Relaxed point defects in DyAl2Si2 (P-3m1)

Each is one defect in a periodic cell, named by the atoms that it adds and removes. Nearby atoms may have rearranged, and its site needn't be the most stable one. Unless it was free, the lattice is the bulk crystal's, which may come from another functional.

One interstitial H atom (Al6Dy3HSi6), relaxed in r2SCAN with the lattice free:
16
Lattice="0 -0.0001 6.7873 6.2001 3.5796 0 -6.2001 3.5796 0.0001" pbc="T T T"
Si -2.075 5.92 1.648
Si 2.058 5.92 1.648
Si -0.008 2.341 1.949
Al -4.114 4.711 2.389
Al 4.097 4.711 2.389
Al -0.008 4.759 2.389
Al -2.075 5.92 4.214
Al 2.058 5.92 4.214
Al -0.008 2.341 4.443
Si -4.079 4.691 4.947
Si 4.062 4.691 4.947
Si -0.008 4.8 4.947
H -0.008 2.341 6.449
Dy -0.008 0.096 6.737
Dy -1.952 3.463 6.737
Dy 1.935 3.463 6.737
